Relaxed structures from a DFT study of Sb(OEt)3 adsorbed on α-cristobalite SiO2(101) with 4.9 single silanols per nm²

They can include metastable forms and reference structures, such as a clean host or a free molecule. Learned potentials proposed many of the starting structures, and made any amorphous part.

A slab (C6H31O67SbSi32), relaxed in r2SCAN+rVV10 with the first 40 atoms held:
137
Lattice="12.8567 0 0 -2.0524 12.6918 0 0 0 32" pbc="T T F"
H 7.08 2.814 5
H 3.353 5.987 5
H -0.375 9.16 5
H 8.755 12.333 5
H 1.73 0.184 5.474
H 10.859 3.357 5.474
H 7.132 6.53 5.474
H 3.405 9.703 5.474
O 5.86 1.102 6.332
O 2.133 4.275 6.332
O 11.262 7.448 6.332
O 7.535 10.621 6.332
Si 6.589 2.542 6.355
Si 2.862 5.715 6.355
Si -0.866 8.888 6.355
Si 8.264 12.061 6.355
Si 2.254 0.294 6.843
O 9.267 0.518 6.773
Si 11.383 3.467 6.843
O 5.539 3.691 6.773
Si 7.656 6.64 6.843
O 1.812 6.864 6.773
Si 3.929 9.813 6.843
O 10.941 10.037 6.773
O 0 2.816 6.898
O 9.129 5.989 6.898
O 5.402 9.162 6.898
O 1.675 12.335 6.898
Si 5.232 0.017 7.345
O 2.383 1.84 7.29
Si 1.505 3.19 7.345
O 11.512 5.013 7.29
Si 10.634 6.363 7.345
O 7.785 8.186 7.29
Si 6.907 9.536 7.345
O 4.058 11.358 7.29
O 7.806 2.577 7.414
O 4.078 5.75 7.414
O 0.351 8.923 7.414
O 9.48 12.096 7.414
Si 9.109 1.72 7.846
O 10.406 2.679 7.864
Si 5.376 4.894 7.851
O 6.682 5.845 7.865
Si 1.649 8.064 7.851
O 2.953 9.018 7.864
Si 10.779 11.237 7.851
O -0.775 12.193 7.863
O 5.245 0.645 8.836
O 1.534 3.838 8.819
O 10.639 7.001 8.828
O 6.939 10.172 8.824
O 8.945 1.122 9.337
O 1.444 7.483 9.344
O 10.582 10.655 9.342
O 5.171 4.337 9.355
O 0.106 2.162 10.244
Si 4.615 0.398 10.302
Si 0.884 3.582 10.268
O 9.251 5.36 10.324
Si 10.021 6.786 10.3
O 5.519 8.49 10.26
Si 6.296 9.91 10.273
O 1.798 11.665 10.297
O -0.14 4.779 10.616
O 5.245 11.093 10.606
O 3.61 1.604 10.672
O 9.004 7.986 10.658
Si 9.446 1.335 10.859
Si 5.685 4.52 10.877
Si 1.967 7.667 10.865
Si -1.748 10.856 10.861
O 3.442 7.035 11.037
O -0.288 10.2 11.047
O 10.915 0.728 11.125
O 7.16 3.889 11.053
O 9.54 2.899 11.238
O -1.599 12.424 11.221
O 5.813 6.071 11.314
O 2.104 9.227 11.26
O 5.804 0.398 11.408
Si 12.468 1.098 11.367
O 2.054 3.598 11.379
Si 8.693 4.268 11.377
O 11.214 6.806 11.389
Si 4.967 7.443 11.371
O 7.458 9.956 11.391
Si 1.24 10.591 11.382
Si 5.08 12.222 11.748
O 8.394 0.549 11.806
Si 3.367 2.751 11.799
Si -0.349 5.913 11.758
O 0.946 6.879 11.841
Si 8.793 9.128 11.798
O 10.064 10.121 11.847
O 4.668 3.727 11.855
O -0.169 1.749 12.847
O 8.79 4.821 12.906
O 5.203 8.059 12.86
O 1.324 11.2 12.88
H 4.957 8.976 13.033
H 0.734 1.699 13.194
O 3.025 2.137 13.248
H 9.659 5.112 13.212
O -0.707 5.207 13.179
H 2.184 11.457 13.23
O 4.899 11.473 13.176
H -0.337 4.333 13.344
O 8.613 8.492 13.274
H 7.753 8.097 13.455
H 7.685 11.841 13.737
H 3.768 1.81 13.814
H 5.211 12.021 13.936
H 6.221 5.24 14.14
H 9.607 1.589 14.175
Sb 6.831 2.317 14.217
O 5.133 1.427 14.705
C 7.882 12.235 14.735
H 8.963 12.347 14.845
O 7.825 0.721 14.858
C 9.257 0.878 14.938
C 6.088 5.369 15.218
H 6.109 6.444 15.412
H 1.425 12.159 15.42
H 5.101 4.994 15.499
H 7.535 11.511 15.473
H 3.094 11.576 15.573
H 8.163 5.002 15.663
H 9.499 1.301 15.917
O 7.106 3.235 15.918
C 7.178 4.663 16
C 2.34 12.234 16.01
C 4.895 0.966 16.052
H 4.155 1.632 16.507
H 5.815 1.041 16.635
H 2.124 11.881 17.02
H 7.092 4.898 17.065

A slab (C6H31O67SbSi32), relaxed in r2SCAN+rVV10 with the first 40 atoms held:
137
Lattice="12.8567 0 0 -2.0524 12.6918 0 0 0 32" pbc="T T F"
H 7.08 2.814 5
H 3.353 5.987 5
H -0.375 9.16 5
H 8.755 12.333 5
H 1.73 0.184 5.474
H 10.859 3.357 5.474
H 7.132 6.53 5.474
H 3.405 9.703 5.474
O 5.86 1.102 6.332
O 2.133 4.275 6.332
O 11.262 7.448 6.332
O 7.535 10.621 6.332
Si 6.589 2.542 6.355
Si 2.862 5.715 6.355
Si -0.866 8.888 6.355
Si 8.264 12.061 6.355
Si 2.254 0.294 6.843
O 9.267 0.518 6.773
Si 11.383 3.467 6.843
O 5.539 3.691 6.773
Si 7.656 6.64 6.843
O 1.812 6.864 6.773
Si 3.929 9.813 6.843
O 10.941 10.037 6.773
O 0 2.816 6.898
O 9.129 5.989 6.898
O 5.402 9.162 6.898
O 1.675 12.335 6.898
Si 5.232 0.017 7.345
O 2.383 1.84 7.29
Si 1.505 3.19 7.345
O 11.512 5.013 7.29
Si 10.634 6.363 7.345
O 7.785 8.186 7.29
Si 6.907 9.536 7.345
O 4.058 11.358 7.29
O 7.806 2.577 7.414
O 4.078 5.75 7.414
O 0.351 8.923 7.414
O 9.48 12.096 7.414
Si 9.107 1.718 7.85
Si 1.644 8.064 7.848
Si 10.784 11.239 7.849
O 10.407 2.676 7.864
Si 5.378 4.892 7.853
O 6.68 5.847 7.864
O 2.952 9.013 7.866
O -0.775 12.199 7.862
O 5.258 0.663 8.82
O 1.54 3.835 8.822
O 10.645 6.999 8.828
O 6.917 10.154 8.841
O 8.936 1.126 9.344
O 1.377 7.486 9.33
O 10.63 10.664 9.349
O 5.192 4.315 9.352
O 0.06 2.187 10.226
O 1.79 11.662 10.241
Si 4.601 0.401 10.263
Si 0.864 3.592 10.259
O 9.199 5.376 10.295
Si 10.002 6.782 10.289
O 5.467 8.512 10.28
Si 6.273 9.915 10.305
O 3.567 1.596 10.602
O -0.147 4.798 10.6
O 9.014 8.006 10.638
O 5.286 11.145 10.662
Si 1.929 7.66 10.84
Si 9.413 1.363 10.872
Si 5.666 4.521 10.887
O 3.39 6.995 10.933
Si -1.739 10.9 10.875
O 7.137 3.906 11.136
O 10.88 0.742 11.151
O 9.535 2.934 11.21
O 2.087 9.219 11.233
O -0.277 10.28 11.156
O -1.618 12.473 11.226
O 5.774 6.084 11.28
O 5.761 0.438 11.383
Si 12.428 1.135 11.361
O 2.019 3.585 11.394
Si 8.682 4.294 11.388
O 11.182 6.789 11.394
Si 4.886 7.437 11.352
O 7.438 9.903 11.431
Si 1.285 10.611 11.376
Si 3.345 2.727 11.74
O 8.361 0.606 11.837
O 4.614 3.724 11.831
Si -0.368 5.914 11.755
O 0.914 6.896 11.845
Si 8.813 9.124 11.798
O 10.044 10.172 11.83
Si 5.037 12.294 11.782
O -0.197 1.802 12.836
O 4.864 8.093 12.82
O 1.552 11.269 12.846
O 8.856 4.885 12.89
H 0.723 1.8 13.139
H 2.473 11.251 13.147
O 3 2.009 13.166
H 9.751 5.119 13.167
O -0.704 5.184 13.172
H 7.902 11.529 13.233
O 4.68 11.678 13.233
H 3.395 1.145 13.326
H -0.413 4.272 13.276
O 8.769 8.492 13.281
H 5.535 7.919 13.51
H 7.968 8.062 13.628
H 6.548 5.346 13.706
H 5.362 11.185 13.738
H 4.931 5.73 14.337
C 7.738 11.604 14.309
H 7.29 12.582 14.508
C 5.952 5.459 14.609
O 6.741 10.608 14.642
H 4.293 9.525 14.703
H 9.739 12.229 14.672
O 6.629 7.776 14.84
H 9.508 10.489 14.847
C 9.052 11.463 15.04
H 5.926 4.493 15.117
H 2.213 8.298 15.234
C 6.575 6.491 15.514
H 3.63 7.328 15.635
C 3.946 9.454 15.736
H 7.595 6.195 15.783
C 3.077 8.23 15.899
H 3.386 10.366 15.965
Sb 6.902 9.32 16.108
H 8.942 11.612 16.118
H 5.989 6.595 16.436
O 5.054 9.406 16.657
H 2.723 8.138 16.927

A slab (C6H31O67SbSi32), relaxed in r2SCAN+rVV10 with the first 40 atoms held:
137
Lattice="12.8567 0 0 -2.0524 12.6918 0 0 0 32" pbc="T T F"
H 7.08 2.814 5
H 3.353 5.987 5
H -0.375 9.16 5
H 8.755 12.333 5
H 1.73 0.184 5.474
H 10.859 3.357 5.474
H 7.132 6.53 5.474
H 3.405 9.703 5.474
O 5.86 1.102 6.332
O 2.133 4.275 6.332
O 11.262 7.448 6.332
O 7.535 10.621 6.332
Si 6.589 2.542 6.355
Si 2.862 5.715 6.355
Si -0.866 8.888 6.355
Si 8.264 12.061 6.355
Si 2.254 0.294 6.843
O 9.267 0.518 6.773
Si 11.383 3.467 6.843
O 5.539 3.691 6.773
Si 7.656 6.64 6.843
O 1.812 6.864 6.773
Si 3.929 9.813 6.843
O 10.941 10.037 6.773
O 0 2.816 6.898
O 9.129 5.989 6.898
O 5.402 9.162 6.898
O 1.675 12.335 6.898
Si 5.232 0.017 7.345
O 2.383 1.84 7.29
Si 1.505 3.19 7.345
O 11.512 5.013 7.29
Si 10.634 6.363 7.345
O 7.785 8.186 7.29
Si 6.907 9.536 7.345
O 4.058 11.358 7.29
O 7.806 2.577 7.414
O 4.078 5.75 7.414
O 0.351 8.923 7.414
O 9.48 12.096 7.414
Si 1.645 8.065 7.846
Si 9.104 1.717 7.855
O 10.407 2.672 7.865
Si 5.376 4.895 7.852
O 6.683 5.843 7.866
O 2.954 9.013 7.866
Si 10.782 11.24 7.851
O -0.774 12.197 7.861
O 5.263 0.652 8.827
O 1.547 3.831 8.823
O 10.64 6.981 8.837
O 6.961 10.147 8.836
O 1.388 7.487 9.33
O 8.903 1.138 9.351
O 5.162 4.357 9.364
O 10.614 10.676 9.352
O 0.077 2.14 10.19
O 5.511 8.462 10.233
O 1.805 11.627 10.229
Si 4.619 0.364 10.273
Si 0.865 3.553 10.25
O 9.214 5.324 10.296
Si 9.999 6.746 10.299
Si 6.31 9.874 10.284
O 3.584 1.553 10.632
O -0.16 4.748 10.595
O 5.277 11.08 10.595
O 8.999 7.954 10.66
Si 1.921 7.649 10.846
Si 9.382 1.325 10.889
Si 5.635 4.528 10.9
Si 11.092 10.885 10.886
O 3.391 6.998 10.96
O 10.867 0.735 11.104
O 7.105 3.903 11.108
O -0.292 10.271 11.13
Si 12.409 1.123 11.345
O 9.472 2.888 11.284
Si 4.892 7.466 11.349
O 2.063 9.202 11.27
O -1.643 12.453 11.271
O 5.782 0.378 11.396
O 2.017 3.545 11.389
Si 8.649 4.271 11.392
O 5.731 6.071 11.389
O 11.178 6.731 11.408
O 7.439 9.875 11.435
Si 1.262 10.602 11.371
Si 5.045 12.19 11.75
O 8.358 0.509 11.841
Si 3.339 2.691 11.755
O 4.595 3.71 11.841
Si -0.364 5.861 11.756
O 0.911 6.855 11.829
Si 8.804 9.078 11.827
O 10.036 10.128 11.825
O -0.251 1.861 12.792
O 4.96 8.267 12.757
O 1.507 11.29 12.831
O 8.755 4.903 12.887
H 0.637 1.799 13.169
O 3.018 1.998 13.195
H -0.507 4.163 13.199
O -0.623 5.122 13.181
H 9.608 5.233 13.192
H 4.981 10.507 13.209
H 2.421 11.26 13.151
O 4.706 11.434 13.152
H 3.34 1.099 13.329
O 8.768 8.451 13.297
H 2.912 5.44 13.415
H 4.748 7.681 13.527
H 8.131 7.775 13.609
H 2.175 7.662 14.306
C 3.138 5.745 14.444
O 4.451 6.331 14.49
Sb 6.099 5.217 14.653
O 7.129 6.891 14.721
H 1.122 6.356 14.852
C 2.132 6.763 14.924
H 3.11 4.846 15.073
H 6.882 8.863 15.19
C 6.869 7.902 15.714
H 2.328 7.045 15.96
H 5.868 7.771 16.134
H 8.917 8.014 16.342
O 5.859 4.866 16.557
C 7.933 7.863 16.787
H 4.377 6.27 16.97
H 7.925 6.9 17.3
C 5.036 5.565 17.488
H 7.76 8.652 17.522
H 3.553 4.008 17.625
H 5.685 6.146 18.154
C 4.219 4.569 18.282
H 4.871 3.861 18.793
H 3.612 5.085 19.029

A slab (C6H31O67SbSi32), relaxed in r2SCAN+rVV10 with the first 40 atoms held:
137
Lattice="12.8567 0 0 -2.0524 12.6918 0 0 0 32" pbc="T T F"
H 7.08 2.814 5
H 3.353 5.987 5
H -0.375 9.16 5
H 8.755 12.333 5
H 1.73 0.184 5.474
H 10.859 3.357 5.474
H 7.132 6.53 5.474
H 3.405 9.703 5.474
O 5.86 1.102 6.332
O 2.133 4.275 6.332
O 11.262 7.448 6.332
O 7.535 10.621 6.332
Si 6.589 2.542 6.355
Si 2.862 5.715 6.355
Si -0.866 8.888 6.355
Si 8.264 12.061 6.355
Si 2.254 0.294 6.843
O 9.267 0.518 6.773
Si 11.383 3.467 6.843
O 5.539 3.691 6.773
Si 7.656 6.64 6.843
O 1.812 6.864 6.773
Si 3.929 9.813 6.843
O 10.941 10.037 6.773
O 0 2.816 6.898
O 9.129 5.989 6.898
O 5.402 9.162 6.898
O 1.675 12.335 6.898
Si 5.232 0.017 7.345
O 2.383 1.84 7.29
Si 1.505 3.19 7.345
O 11.512 5.013 7.29
Si 10.634 6.363 7.345
O 7.785 8.186 7.29
Si 6.907 9.536 7.345
O 4.058 11.358 7.29
O 7.806 2.577 7.414
O 4.078 5.75 7.414
O 0.351 8.923 7.414
O 9.48 12.096 7.414
Si 9.106 1.72 7.849
Si 10.781 11.239 7.848
O 10.407 2.676 7.864
Si 5.378 4.891 7.853
O 6.679 5.848 7.863
Si 1.651 8.064 7.854
O 2.952 9.021 7.864
O -0.775 12.195 7.863
O 5.25 0.652 8.826
O 1.522 3.842 8.821
O 10.648 7.001 8.826
O 6.909 10.171 8.83
O 8.922 1.137 9.343
O 5.192 4.303 9.347
O 10.594 10.66 9.344
O 1.46 7.492 9.353
O 0.056 2.182 10.216
O 1.729 11.691 10.248
Si 4.571 0.414 10.265
Si 0.843 3.599 10.26
O 9.173 5.359 10.252
Si 9.968 6.77 10.266
O 5.45 8.525 10.268
Si 6.236 9.94 10.277
O 3.553 1.626 10.588
O -0.171 4.807 10.605
O 8.959 7.987 10.594
O 5.23 11.155 10.621
Si 9.394 1.363 10.875
Si 5.658 4.52 10.884
Si 1.929 7.701 10.891
Si 11.062 10.884 10.877
O 10.863 0.75 11.139
O 7.128 3.91 11.148
O 3.395 7.084 11.143
O -0.33 10.267 11.144
O 9.515 2.931 11.234
O 5.775 6.088 11.24
O -1.668 12.452 11.239
O 2.046 9.267 11.265
O 5.724 0.438 11.399
Si 12.411 1.139 11.357
O 2.001 3.608 11.391
Si 8.674 4.3 11.382
O 11.127 6.789 11.397
Si 4.942 7.462 11.391
O 7.401 9.963 11.403
Si 1.218 10.645 11.384
Si 3.326 2.745 11.738
Si 8.73 9.108 11.743
O 8.334 0.591 11.819
O 4.597 3.74 11.828
Si -0.405 5.931 11.753
O 0.867 6.924 11.835
O 9.995 10.113 11.814
Si 5.007 12.292 11.758
O -0.21 1.826 12.813
O 1.437 11.329 12.848
O 8.909 4.954 12.854
O 5.158 8.1 12.869
H 0.698 1.818 13.148
O 2.972 2.021 13.155
H 9.815 4.912 13.189
O -0.766 5.229 13.176
H 6.06 8.082 13.215
O 8.405 8.404 13.173
H 2.325 11.249 13.221
O 4.667 11.632 13.204
H 3.366 1.159 13.331
H -0.287 4.436 13.437
H 8.87 7.593 13.4
H -1.008 8.776 13.467
H 5.257 10.969 13.571
H 8.112 11.977 13.661
H 9.823 1.762 13.942
H -1.268 11.151 14.115
H 11.572 0.082 14.358
H 10.084 10.265 14.397
C -0.997 9.055 14.523
C 8.474 12.511 14.549
C 11.123 10.361 14.723
C 9.718 1.076 14.786
H 0.042 9.145 14.843
H 8.659 0.841 14.906
H 11.391 8.255 15.102
H 0.741 0.579 15.191
H -0.346 2.835 15.321
H 1.434 2.968 15.306
H 10.073 1.582 15.685
O 8.362 11.606 15.651
C 0.569 2.619 15.877
C 0.673 1.131 16.137
O -1.674 10.739 16.097
H 1.584 0.904 16.702
H 0.532 3.167 16.819
O 12.383 0.73 16.879
Sb 9.707 11.574 17.076

The free adsorbate (C6H15O3Sb), relaxed in r2SCAN+rVV10:
25
C6H15O3Sb
Sb 0.032 0.5 -1.656
C -2.178 -2.043 0.223
C -1.929 -0.552 0.273
O -1.735 -0.032 -1.049
H -2.391 -2.425 1.224
H -3.031 -2.266 -0.42
H -1.3 -2.557 -0.168
H -2.793 -0.026 0.693
H -1.064 -0.328 0.907
C 2.662 -2.417 -0.031
C 2.3 -1.093 -0.664
O 0.897 -1.094 -0.93
H 3.731 -2.456 0.187
H 2.413 -3.242 -0.7
H 2.112 -2.552 0.901
H 2.554 -0.265 0.006
H 2.866 -0.956 -1.597
C -1.082 3.102 0.683
C 0.267 2.918 0.016
O 0.612 1.54 -0.091
H -1.084 2.625 1.664
H -1.876 2.651 0.085
H -1.306 4.163 0.812
H 0.269 3.406 -0.971
H 1.055 3.395 0.606
